Relaxed structures: amorphous Be2Ga2O5 on GaN

The learned potential PET-MAD made the insulator by melting and quenching. DFT then relaxed each cell, the stacks only partly.

A periodic stack with two interfaces, and hydrogen caps where the channel is cut (Be32Ga152H18N120O89), relaxed in r2SCAN:
411
Lattice="9.5674 5.5237 0 -9.5674 5.5237 0 0 0 46.5943" pbc="T T T"
Ga 1.642 2.766 0.04
Ga -6.3 5.532 0.029
Ga -3.151 5.5 0.031
Ga -4.74 8.289 0.005
Ga -1.605 8.291 0.037
Ga -0.001 0.064 0.082
Ga 0.03 5.539 0.059
Ga 3.199 5.504 0.105
N -3.131 1.829 0.578
N -4.739 4.556 0.648
N -1.565 4.593 0.649
N 7.981 4.628 0.649
N -7.945 4.653 0.615
N -6.332 7.366 0.648
N 0.029 7.411 0.61
N 3.145 7.397 0.59
N 0.047 1.878 0.679
N 1.6 4.596 0.689
N 4.811 4.588 0.696
N -3.162 7.338 0.667
Ga -3.177 1.837 2.55
Ga 0.003 1.852 2.612
Ga -7.966 4.606 2.585
Ga -4.774 4.592 2.592
Ga -1.594 4.597 2.592
Ga 1.595 4.6 2.618
Ga 4.795 4.598 2.61
Ga 7.965 4.611 2.591
Ga -6.369 7.368 2.595
Ga -3.187 7.361 2.602
Ga 0.009 7.377 2.58
Ga 3.179 7.378 2.567
N 0 0 3.237
N -4.784 2.762 3.237
N -1.595 2.762 3.237
N 1.595 2.762 3.237
N 4.784 2.762 3.237
N -6.378 5.524 3.237
N -3.189 5.524 3.237
N 0 5.524 3.237
N 3.189 5.524 3.237
N 6.378 5.524 3.237
N -1.595 8.286 3.237
N 1.595 8.286 3.237
Ga 0 0 5.194
Ga -4.784 2.762 5.194
Ga -1.595 2.762 5.194
Ga 1.595 2.762 5.194
Ga 4.784 2.762 5.194
Ga -6.378 5.524 5.194
Ga -3.189 5.524 5.194
Ga 0 5.524 5.194
Ga 3.189 5.524 5.194
Ga 6.378 5.524 5.194
Ga -1.595 8.286 5.194
Ga 1.595 8.286 5.194
N -3.189 1.841 5.835
N 0 1.841 5.835
N 3.189 1.841 5.835
N -7.973 4.603 5.835
N -4.784 4.603 5.835
N -1.595 4.603 5.835
N 1.595 4.603 5.835
N 4.784 4.603 5.835
N 7.973 4.603 5.835
N -3.189 7.365 5.835
N 0 7.365 5.835
N 3.189 7.365 5.835
Ga -3.189 1.841 7.792
Ga 0 1.841 7.792
Ga 3.189 1.841 7.792
Ga -7.973 4.603 7.792
Ga -4.784 4.603 7.792
Ga -1.595 4.603 7.792
Ga 1.595 4.603 7.792
Ga 4.784 4.603 7.792
Ga 7.973 4.603 7.792
Ga -3.189 7.365 7.792
Ga 0 7.365 7.792
Ga 3.189 7.365 7.792
N 0 0 8.432
N -4.784 2.762 8.432
N -1.595 2.762 8.432
N 1.595 2.762 8.432
N 4.784 2.762 8.432
N -6.378 5.524 8.432
N -3.189 5.524 8.432
N 0 5.524 8.432
N 3.189 5.524 8.432
N 6.378 5.524 8.432
N -1.595 8.286 8.432
N 1.595 8.286 8.432
Ga 0 0 10.389
Ga -4.784 2.762 10.389
Ga -1.595 2.762 10.389
Ga 1.595 2.762 10.389
Ga 4.784 2.762 10.389
Ga -6.378 5.524 10.389
Ga -3.189 5.524 10.389
Ga 0 5.524 10.389
Ga 3.189 5.524 10.389
Ga 6.378 5.524 10.389
Ga -1.595 8.286 10.389
Ga 1.595 8.286 10.389
N -3.189 1.841 11.029
N 0 1.841 11.029
N 3.189 1.841 11.029
N -7.973 4.603 11.029
N -4.784 4.603 11.029
N -1.595 4.603 11.029
N 1.595 4.603 11.029
N 4.784 4.603 11.029
N 7.973 4.603 11.029
N -3.189 7.365 11.029
N 0 7.365 11.029
N 3.189 7.365 11.029
H -3.189 1.841 12.049
H 0 1.841 12.049
H 3.189 1.841 12.049
H -7.973 4.603 12.049
H -1.595 4.603 12.049
H 4.784 4.603 12.049
H -3.189 7.365 12.049
H 0 7.365 12.049
H 3.189 7.365 12.049
H -3.189 1.841 16.009
H 0 1.841 16.009
H 3.189 1.841 16.009
H -7.973 4.603 16.009
H -1.595 4.603 16.009
H 4.784 4.603 16.009
H -3.189 7.365 16.009
H 0 7.365 16.009
H 3.189 7.365 16.009
N -3.189 1.841 17.029
N 0 1.841 17.029
N 3.189 1.841 17.029
N -7.973 4.603 17.029
N -4.784 4.603 17.029
N -1.595 4.603 17.029
N 1.595 4.603 17.029
N 4.784 4.603 17.029
N 7.973 4.603 17.029
N -3.189 7.365 17.029
N 0 7.365 17.029
N 3.189 7.365 17.029
Ga 0 0 17.669
Ga -4.784 2.762 17.669
Ga -1.595 2.762 17.669
Ga 1.595 2.762 17.669
Ga 4.784 2.762 17.669
Ga -6.378 5.524 17.669
Ga -3.189 5.524 17.669
Ga 0 5.524 17.669
Ga 3.189 5.524 17.669
Ga 6.378 5.524 17.669
Ga -1.595 8.286 17.669
Ga 1.595 8.286 17.669
N 0 0 19.626
N -4.784 2.762 19.626
N -1.595 2.762 19.626
N 1.595 2.762 19.626
N 4.784 2.762 19.626
N -6.378 5.524 19.626
N -3.189 5.524 19.626
N 0 5.524 19.626
N 3.189 5.524 19.626
N 6.378 5.524 19.626
N -1.595 8.286 19.626
N 1.595 8.286 19.626
Ga -3.189 1.841 20.266
Ga 0 1.841 20.266
Ga 3.189 1.841 20.266
Ga -7.973 4.603 20.266
Ga -4.784 4.603 20.266
Ga -1.595 4.603 20.266
Ga 1.595 4.603 20.266
Ga 4.784 4.603 20.266
Ga 7.973 4.603 20.266
Ga -3.189 7.365 20.266
Ga 0 7.365 20.266
Ga 3.189 7.365 20.266
N -3.189 1.841 22.223
N 0 1.841 22.223
N 3.189 1.841 22.223
N -7.973 4.603 22.223
N -4.784 4.603 22.223
N -1.595 4.603 22.223
N 1.595 4.603 22.223
N 4.784 4.603 22.223
N 7.973 4.603 22.223
N -3.189 7.365 22.223
N 0 7.365 22.223
N 3.189 7.365 22.223
Ga 0 0 22.863
Ga -4.784 2.762 22.863
Ga -1.595 2.762 22.863
Ga 1.595 2.762 22.863
Ga 4.784 2.762 22.863
Ga -6.378 5.524 22.863
Ga -3.189 5.524 22.863
Ga 0 5.524 22.863
Ga 3.189 5.524 22.863
Ga 6.378 5.524 22.863
Ga -1.595 8.286 22.863
Ga 1.595 8.286 22.863
N 0 0 24.82
N -4.784 2.762 24.82
N -1.595 2.762 24.82
N 1.595 2.762 24.82
N 4.784 2.762 24.82
N -6.378 5.524 24.82
N -3.189 5.524 24.82
N 0 5.524 24.82
N 3.189 5.524 24.82
N 6.378 5.524 24.82
N -1.595 8.286 24.82
N 1.595 8.286 24.82
Ga 3.181 1.848 25.439
Ga -4.785 4.597 25.43
Ga -3.195 7.364 25.428
Ga 3.193 7.379 25.436
Ga 1.594 10.125 25.445
Ga 0.005 1.847 25.486
Ga -1.591 4.597 25.473
Ga 1.589 4.611 25.511
Ga 4.778 4.6 25.46
Ga 7.97 4.61 25.491
Ga 0.008 7.357 25.487
Ga 6.371 7.36 25.5
N -4.799 4.603 27.347
N -3.212 7.355 27.349
N 3.196 7.428 27.338
N 0.021 1.854 27.446
N 3.149 1.852 27.372
N -7.975 4.61 27.381
N -1.614 4.574 27.415
N 4.738 4.569 27.397
N 1.577 4.64 27.514
N 7.968 4.61 27.486
N 0.014 7.347 27.46
N 6.341 7.325 27.476
Ga -9.538 5.524 28.045
Ga -6.373 5.536 27.96
Ga -3.218 5.502 27.951
Ga 3.205 5.604 28.019
Ga -4.825 8.243 27.985
Ga -1.603 8.252 28
Ga 1.615 8.299 28.028
Ga -1.621 2.735 28.093
Ga -4.795 2.799 28.077
Ga 1.622 2.789 28.11
Ga 6.31 5.478 28.135
Ga -0.057 5.504 28.192
O 3.438 6.237 29.707
O -3.403 5.583 29.819
O -6.228 5.652 29.812
O -1.896 7.955 29.798
O -1.512 2.508 29.9
O -4.883 3.046 29.937
O 5.987 5.034 29.911
O -9.136 5.616 29.907
O -4.869 7.917 29.867
O 1.954 8.546 29.856
O 1.647 2.748 30.014
O -0.58 5.564 29.951
Be -1.901 6.438 30.333
Be -4.89 6.372 30.367
Be 3.261 7.725 30.352
Ga 0.074 1.868 30.522
Ga -3.335 8.86 30.507
Ga -7.639 4.713 30.599
Be 2.81 2.966 31.131
Ga -3.981 4.199 31.106
Ga 4.347 5.747 31.247
Be -0.76 5.171 31.485
O 3.44 4.255 31.789
O -4.646 5.844 31.92
O -1.908 6.134 31.868
O 3.393 7.321 31.872
O -0.497 1.522 32.214
O -3.282 8.408 32.239
O -7.182 4.549 32.391
O 5.856 5.884 32.358
Ga -2.367 1.639 32.492
O 2.731 2.091 32.458
O -3.38 3.219 32.522
O 0.033 4.327 32.469
Be -3.032 6.847 32.689
Ga -6.16 6.035 33.058
Ga 2.726 8.32 33.216
Be 3.147 3.585 33.262
Ga 5.956 4.277 33.393
Ga 0.067 2.709 33.598
Ga 0.866 5.534 33.778
O 1.322 7.376 33.968
O 1.826 3.986 34.131
O -1.79 2.227 34.246
O 4.428 3.811 34.239
O -3.048 6.795 34.234
O 7.35 4.938 34.262
O -5.601 3.318 34.464
Ga -3.674 3.076 34.593
O -0.591 5.665 34.839
Be -1.612 6.857 34.775
O -5.686 6.002 34.86
O 0.924 1.75 34.966
Be -4.031 6.083 35.215
Be 7.483 6.358 35.153
Be 0.615 8.263 35.304
O 1.276 9.835 35.271
O -1.076 8.254 35.37
Be -1.389 9.795 35.352
Be -9.046 5.805 35.496
O 5.948 6.891 35.516
Be 1.61 3.143 35.555
O -3.427 4.599 35.592
Be 4.359 3.605 35.748
Ga -6.501 4.408 35.834
O 8.659 5.608 36.029
O 3.067 2.921 36.263
Be -0.237 5.235 36.324
Be -5.94 6.951 36.43
O 0.913 4.222 36.574
O -4.298 6.967 36.704
O 0.688 7.441 36.695
O 5.437 4.178 36.803
O 3.183 5.728 36.797
Ga 4.995 6.011 36.81
Be -2.821 5.043 36.975
Be -0.902 7.456 37.018
O -1.502 5.915 37.105
Be 2.39 4.247 37.246
O -6.773 5.818 37.161
O 3.497 8.646 37.189
Ga 2.284 7.241 37.506
Be -4.655 3.156 37.827
Ga -3.572 8.244 37.846
O -1.721 8.483 38.048
O -3.794 4.44 38.076
O 5.416 7.213 38.18
O 2.726 3.8 38.705
Ga -7.522 5.385 38.787
O 1.123 9.37 38.887
O 1.981 6.527 39.128
O 1.167 1.474 39.327
Ga -4.275 5.601 39.402
Ga -0.585 9.185 39.378
Be 2.185 2.674 39.551
O -4.221 7.516 39.552
Be 2.51 5.027 39.669
O -6.005 5.065 39.932
Ga 6.077 7.126 39.858
O -1.921 2.535 40.221
O 8.684 5.286 40.321
Ga -0.332 1.624 40.454
O 1.01 4.623 40.47
Ga 0.775 6.476 40.464
O -0.745 7.548 40.487
O -2.926 5.216 40.597
O -4.419 3.012 40.671
O 3.549 5.409 40.755
Be -5.675 3.9 40.934
O 6.211 5.631 40.864
O 2.677 2.534 41.082
Be -2.874 3.67 41.074
Ga -4.865 7.983 41.342
Be 7.559 5.099 41.361
Ga -2.007 6.544 41.463
Be 1.388 3.652 41.645
Be 4.851 5.291 41.586
Be -6.957 6.748 41.991
O 0.211 2.53 42.061
Be 2.931 5.981 42.053
O 1.602 6.938 42.115
O -5.473 6.483 42.319
O -6.064 3.705 42.424
O 5.001 3.931 42.352
O -0.951 5.414 42.484
O -3.155 7.389 42.574
O -2.991 3.472 42.673
O -1.694 9.923 42.675
O -8.022 5.955 42.787
O 4.368 6.394 42.766
O 1.98 4.539 42.853
Ga 4.953 8.177 42.996
Ga 0.675 5.865 43.28
Ga -7.11 4.584 43.636
Ga -3.248 9.153 43.702
Ga 0.377 1.836 43.805
Ga -1.806 4.381 43.822
Ga -4.463 6.419 43.879
Ga -0.463 9.688 44.015
Be 2.508 4.057 44.205
Be 4.59 6.037 44.324
O 1.248 8.962 44.563
O -1.107 2.89 44.708
O 5.976 5.271 44.721
O -3.133 5.371 44.75
O -0.17 0.302 44.819
O 1.759 2.782 44.765
O -5.958 5.435 44.802
O 4.705 7.709 44.796
O -4.526 8.06 44.775
O -1.679 8.564 44.818
O 3.279 5.215 44.896
O -0.106 5.535 44.85
Ga -1.518 2.763 46.543
Ga 6.375 5.496 46.516
Ga 4.808 8.248 46.543
Ga 1.568 8.373 46.495

A periodic stack with two interfaces, and hydrogen caps where the channel is cut (Be32Ga152H18N120O89), relaxed in r2SCAN:
411
Lattice="9.5674 5.5237 0 -9.5674 5.5237 0 0 0 47.4659" pbc="T T T"
Ga -1.625 2.797 0.033
Ga 9.514 5.516 -0.003
Ga -4.729 8.232 0.013
Ga 4.77 8.269 0.012
Ga 1.558 2.776 0.064
Ga 0.007 5.513 0.122
Ga 3.223 5.462 0.091
Ga 6.387 5.486 0.149
N -4.857 4.622 0.509
N 1.577 10.099 0.529
N 3.18 1.836 0.584
N -3.142 7.329 0.645
N -0.042 1.835 0.659
N 4.802 4.546 0.695
N -1.623 4.623 0.657
N 1.619 4.594 0.707
N 3.209 7.328 0.684
N 0.004 7.369 0.652
N 6.363 7.356 0.669
N -1.591 10.105 0.695
Ga -7.968 4.6 2.538
Ga -4.8 4.614 2.529
Ga -3.192 1.844 2.612
Ga -0.011 1.839 2.6
Ga -1.606 4.609 2.598
Ga 1.6 4.602 2.632
Ga 4.784 4.591 2.627
Ga -6.376 7.358 2.561
Ga -3.175 7.359 2.581
Ga -0.001 7.374 2.591
Ga 3.191 7.363 2.61
Ga -1.587 10.119 2.617
N 0 0 3.237
N -4.784 2.762 3.237
N -1.595 2.762 3.237
N 1.595 2.762 3.237
N 4.784 2.762 3.237
N -6.378 5.524 3.237
N -3.189 5.524 3.237
N 0 5.524 3.237
N 3.189 5.524 3.237
N 6.378 5.524 3.237
N -1.595 8.286 3.237
N 1.595 8.286 3.237
Ga 0 0 5.194
Ga -4.784 2.762 5.194
Ga -1.595 2.762 5.194
Ga 1.595 2.762 5.194
Ga 4.784 2.762 5.194
Ga -6.378 5.524 5.194
Ga -3.189 5.524 5.194
Ga 0 5.524 5.194
Ga 3.189 5.524 5.194
Ga 6.378 5.524 5.194
Ga -1.595 8.286 5.194
Ga 1.595 8.286 5.194
N -3.189 1.841 5.835
N 0 1.841 5.835
N 3.189 1.841 5.835
N -7.973 4.603 5.835
N -4.784 4.603 5.835
N -1.595 4.603 5.835
N 1.595 4.603 5.835
N 4.784 4.603 5.835
N 7.973 4.603 5.835
N -3.189 7.365 5.835
N 0 7.365 5.835
N 3.189 7.365 5.835
Ga -3.189 1.841 7.792
Ga 0 1.841 7.792
Ga 3.189 1.841 7.792
Ga -7.973 4.603 7.792
Ga -4.784 4.603 7.792
Ga -1.595 4.603 7.792
Ga 1.595 4.603 7.792
Ga 4.784 4.603 7.792
Ga 7.973 4.603 7.792
Ga -3.189 7.365 7.792
Ga 0 7.365 7.792
Ga 3.189 7.365 7.792
N 0 0 8.432
N -4.784 2.762 8.432
N -1.595 2.762 8.432
N 1.595 2.762 8.432
N 4.784 2.762 8.432
N -6.378 5.524 8.432
N -3.189 5.524 8.432
N 0 5.524 8.432
N 3.189 5.524 8.432
N 6.378 5.524 8.432
N -1.595 8.286 8.432
N 1.595 8.286 8.432
Ga 0 0 10.389
Ga -4.784 2.762 10.389
Ga -1.595 2.762 10.389
Ga 1.595 2.762 10.389
Ga 4.784 2.762 10.389
Ga -6.378 5.524 10.389
Ga -3.189 5.524 10.389
Ga 0 5.524 10.389
Ga 3.189 5.524 10.389
Ga 6.378 5.524 10.389
Ga -1.595 8.286 10.389
Ga 1.595 8.286 10.389
N -3.189 1.841 11.029
N 0 1.841 11.029
N 3.189 1.841 11.029
N -7.973 4.603 11.029
N -4.784 4.603 11.029
N -1.595 4.603 11.029
N 1.595 4.603 11.029
N 4.784 4.603 11.029
N 7.973 4.603 11.029
N -3.189 7.365 11.029
N 0 7.365 11.029
N 3.189 7.365 11.029
H -3.189 1.841 12.049
H 0 1.841 12.049
H 3.189 1.841 12.049
H -7.973 4.603 12.049
H -1.595 4.603 12.049
H 4.784 4.603 12.049
H -3.189 7.365 12.049
H 0 7.365 12.049
H 3.189 7.365 12.049
H -3.189 1.841 16.009
H 0 1.841 16.009
H 3.189 1.841 16.009
H -7.973 4.603 16.009
H -1.595 4.603 16.009
H 4.784 4.603 16.009
H -3.189 7.365 16.009
H 0 7.365 16.009
H 3.189 7.365 16.009
N -3.189 1.841 17.029
N 0 1.841 17.029
N 3.189 1.841 17.029
N -7.973 4.603 17.029
N -4.784 4.603 17.029
N -1.595 4.603 17.029
N 1.595 4.603 17.029
N 4.784 4.603 17.029
N 7.973 4.603 17.029
N -3.189 7.365 17.029
N 0 7.365 17.029
N 3.189 7.365 17.029
Ga 0 0 17.669
Ga -4.784 2.762 17.669
Ga -1.595 2.762 17.669
Ga 1.595 2.762 17.669
Ga 4.784 2.762 17.669
Ga -6.378 5.524 17.669
Ga -3.189 5.524 17.669
Ga 0 5.524 17.669
Ga 3.189 5.524 17.669
Ga 6.378 5.524 17.669
Ga -1.595 8.286 17.669
Ga 1.595 8.286 17.669
N 0 0 19.626
N -4.784 2.762 19.626
N -1.595 2.762 19.626
N 1.595 2.762 19.626
N 4.784 2.762 19.626
N -6.378 5.524 19.626
N -3.189 5.524 19.626
N 0 5.524 19.626
N 3.189 5.524 19.626
N 6.378 5.524 19.626
N -1.595 8.286 19.626
N 1.595 8.286 19.626
Ga -3.189 1.841 20.266
Ga 0 1.841 20.266
Ga 3.189 1.841 20.266
Ga -7.973 4.603 20.266
Ga -4.784 4.603 20.266
Ga -1.595 4.603 20.266
Ga 1.595 4.603 20.266
Ga 4.784 4.603 20.266
Ga 7.973 4.603 20.266
Ga -3.189 7.365 20.266
Ga 0 7.365 20.266
Ga 3.189 7.365 20.266
N -3.189 1.841 22.223
N 0 1.841 22.223
N 3.189 1.841 22.223
N -7.973 4.603 22.223
N -4.784 4.603 22.223
N -1.595 4.603 22.223
N 1.595 4.603 22.223
N 4.784 4.603 22.223
N 7.973 4.603 22.223
N -3.189 7.365 22.223
N 0 7.365 22.223
N 3.189 7.365 22.223
Ga 0 0 22.863
Ga -4.784 2.762 22.863
Ga -1.595 2.762 22.863
Ga 1.595 2.762 22.863
Ga 4.784 2.762 22.863
Ga -6.378 5.524 22.863
Ga -3.189 5.524 22.863
Ga 0 5.524 22.863
Ga 3.189 5.524 22.863
Ga 6.378 5.524 22.863
Ga -1.595 8.286 22.863
Ga 1.595 8.286 22.863
N 0 0 24.82
N -4.784 2.762 24.82
N -1.595 2.762 24.82
N 1.595 2.762 24.82
N 4.784 2.762 24.82
N -6.378 5.524 24.82
N -3.189 5.524 24.82
N 0 5.524 24.82
N 3.189 5.524 24.82
N 6.378 5.524 24.82
N -1.595 8.286 24.82
N 1.595 8.286 24.82
Ga -1.597 4.601 25.445
Ga -3.185 7.369 25.419
Ga -0.004 1.838 25.475
Ga -7.973 4.604 25.465
Ga -4.791 4.611 25.451
Ga 1.605 4.609 25.46
Ga 4.788 4.611 25.479
Ga 7.973 4.62 25.518
Ga -6.371 7.353 25.467
Ga 0.001 7.377 25.455
Ga 3.183 7.357 25.513
Ga 6.372 7.367 25.462
N -3.156 7.38 27.326
N -3.216 1.879 27.396
N -0.012 1.854 27.447
N -7.976 4.606 27.387
N -4.796 4.648 27.379
N -1.6 4.602 27.394
N 1.611 4.623 27.4
N 4.815 4.614 27.414
N -6.356 7.344 27.415
N -0.003 7.399 27.395
N 7.98 4.669 27.534
N 3.173 7.353 27.517
Ga 0.012 5.541 27.945
Ga -4.81 2.825 28.034
Ga -1.619 2.765 28.012
Ga 1.614 2.781 27.983
Ga -3.201 5.563 27.964
Ga -4.727 8.277 27.974
Ga -1.614 8.31 28.035
Ga -9.503 5.546 28.149
Ga -6.4 5.501 28.099
Ga 6.337 5.588 28.138
Ga 1.573 8.317 28.081
Ga 3.218 5.479 28.188
O 1.803 2.659 29.8
O -0.185 5.67 29.782
O -3.14 5.752 29.825
O -4.515 8.16 29.809
O -1.875 2.938 29.92
O -4.609 3.138 29.852
O -6.465 4.995 29.9
O -8.929 5.701 29.928
O 6.117 6.167 29.902
O -1.753 8.116 29.873
O 1.205 8.518 29.93
O 3.318 5.092 29.955
Be -3.478 2.217 30.329
Be -3.147 7.422 30.429
Be 1.117 1.518 30.539
Ga 3.46 3.395 30.522
Ga -1.696 4.841 30.502
Be 1.641 10.03 30.535
Be -5.196 4.41 30.55
Ga -0.148 7.43 30.568
Ga 6.27 5.639 31.698
O 8.078 5.95 31.75
Ga -1.353 2.319 31.787
O 3.314 2.128 31.874
O 0.559 1.854 32.014
O -3.381 2.137 31.978
O -4.863 4.794 32.044
O -3.131 7.227 31.995
O -1.282 4.145 32.131
O -0.512 6.823 32.206
O 1.471 10.045 32.269
Ga -4.768 6.655 32.549
O 1.807 4.559 32.632
O 5.163 4.689 32.68
Ga 0.046 0.063 32.76
Ga 1.983 2.761 33.026
Ga -4.468 3.251 33.084
Be -1.845 7.219 33.055
Ga -0.021 5.245 33.272
O 3.432 7.859 33.353
Ga 2.814 5.97 33.607
Ga 2.291 9.348 33.882
O -1.867 5.931 34.149
O -4.985 7.625 34.129
O -1.831 8.458 34.139
O 1.126 6.337 34.253
Ga 5.097 3.929 34.385
Be -1.998 4.381 34.385
O 8.905 5.693 34.363
O -3.407 3.717 34.472
O -0.507 3.805 34.513
O 1.895 1.907 34.605
O -5.987 4.884 34.72
O 3.676 5.039 34.882
O 0.968 8.956 35.101
Ga -0.83 9.67 35.263
Ga -5.975 6.665 35.431
Ga -2.581 7.265 35.504
Ga 0.571 2.824 35.721
Ga 0.798 7.214 35.799
O 6.056 3.524 35.914
O -3.968 6.153 36.049
Ga -4.396 4.336 36.066
Be 2.923 5.137 36.43
O -0.907 7.425 36.533
O 1.787 3.931 36.587
O 2.238 6.669 36.747
O -0.254 1.773 36.837
O -3.794 2.86 37.037
O -6.443 7.138 37.148
O -0.984 10.138 37.122
Be 5.477 4.086 37.219
O 4.121 4.781 37.366
Be -1.046 0.727 37.502
Be 2.526 3.01 37.574
O -5.651 4.464 37.566
Be 2.4 7.547 37.999
Ga -0.728 8.547 38.088
Be -2.86 2.578 38.214
Be -4.899 3.237 38.228
Ga -5.804 6.041 38.536
O -2.068 1.309 38.602
O 1.061 8.251 38.62
O 5.776 3.669 38.674
Be 4.214 4.202 38.83
O 3.739 7.634 38.806
O 2.88 3.27 39.048
O -4.076 6.431 39.057
O -3.541 3.712 39.284
O -1.78 7.744 39.32
Be -3.443 7.852 39.453
Be -3.308 5.295 39.689
Be 3.654 6.383 39.701
O 2.145 6.033 39.959
O 4.402 5.129 40.139
O -6.609 5.751 40.206
Ga -1.577 1.044 40.393
Ga 2.194 4.233 40.413
Be 5.813 4.405 40.367
Ga 1.408 7.707 40.381
O 0.198 0.79 40.488
Be -1.405 6.801 40.451
Be -3.405 3.419 40.792
O -2.291 5.62 40.856
O -3.87 8.399 40.946
O 6.926 5.24 41.117
O -2.237 2.578 41.221
O -0.1 7.032 41.213
O 0.598 4.155 41.383
Ga 1.656 1.041 41.478
Ga -6.085 4.443 41.466
O 2.649 8.383 41.457
O -4.26 4.355 41.741
O 2.725 2.899 41.808
Ga 4.563 2.777 42.318
Be -2.888 5.313 42.319
Ga 0.323 5.674 42.429
Be 1.323 3.343 42.639
Be -2.263 2.687 42.72
Be 6.763 5.19 42.678
O -7.053 5.423 42.762
O 0.765 1.917 43.128
O 5.199 4.4 43.179
O -2.24 4.154 43.357
O -2.728 6.828 43.351
O 6.81 6.857 43.36
O -1.68 9.87 43.535
O 1.323 4.583 43.65
O -5.16 6.977 43.66
O 0.095 7.042 43.725
Ga -1.446 8.052 43.724
Be -6.298 6.025 43.944
Be -3.826 6.825 44.514
Ga 0.96 1.259 44.788
Be -2.488 4.396 44.84
Ga 4.965 4.415 44.949
Ga 6.335 7.218 45.026
Be -1.404 10.166 45.042
Be 0.921 4.281 45.057
Be 0.716 6.773 45.072
O -6.963 5.916 45.41
Be 3.335 7.004 45.438
O -3.293 5.572 45.526
O -0.333 0.199 45.62
O 4.655 7.827 45.624
O -1.278 8.649 45.647
O 1.152 2.896 45.736
O -2.185 3.065 45.735
O 3.531 5.445 45.672
O 6.468 5.444 45.724
O 1.909 7.58 45.688
O -4.327 8.29 45.689
O 0.226 5.467 45.781
Ga -6.475 5.573 47.23
Ga -3.211 5.529 47.376
Ga 1.614 8.213 47.441
Ga -1.58 8.286 47.418
